Computed properties of Sr3GeSe (P3m1)

The formula and the starting structure were drawn at random, so another structure may well be more stable.

Method
PBE: plane-wave DFT (VASP), gave the structure
G0W0@PBE: many-body GW (ABINIT), at the PBE geometry
MACE-MPA-0: machine-learned potential, relaxed for itself
r2SCAN: meta-GGA DFT (our DFT code), relaxed for itself

Computing times, on virtual CPUs of a shared Intel Xeon (Granite Rapids) server
Method | k-points | One run
PBE (VASP) | 6×6×3 | not given
r2SCAN (our DFT code) | 6×6×3 | 27 s on 1 CPU
HSE06@PBE (GPAW) | 3×3×2 | not given
G0W0@PBE (ABINIT) | 3×3×1 | not given
MACE-MPA-0 | n/a | under 1 s on 1 CPU
One run is the wall time to compute the 5-atom cell from scratch, at fixed geometry with those k-points, plus any analysis of its bands, orbitals and charges, which differs between methods.

A machine-learned potential finds that this structure, once disturbed, distorts and gains at least 88 meV per atom. The G0W0@PBE k-mesh misses a band edge, which was reached by a step of 0.13 eV along the PBE bands.

Structure
The crystal is trigonal (P3m1). Its primitive cell in JSON:
{"lattice_angstrom": [[4.9905, 0.0, 0.0], [-2.4952, 4.3219, 0.0], [0.0, 0.0, 8.3789]], "species": ["Ge", "Se", "Sr", "Sr", "Sr"], "fractional": [[0.0, 0.0, 0.4056], [0.3333, 0.6667, 0.8985], [0.6667, 0.3333, 0.1994], [0.3333, 0.6667, 0.5014], [0.6667, 0.3333, 0.7474]]}

Stability
At 0 K, MACE-MPA-0 finds it unstable against strain.

Properties
Property | PBE | G0W0@PBE | MACE-MPA-0 | r2SCAN
Band gap (eV) | 0.25 | 0.61 | n/a | 0.79
Formation energy (eV/atom) | −0.862 | n/a | −0.867 | −1.038
Volume per atom (Å³) | 36.14 | n/a | 36.00 | 34.93
Harmonic-mean electron mass (m_e) | n/a | n/a | n/a | 0.211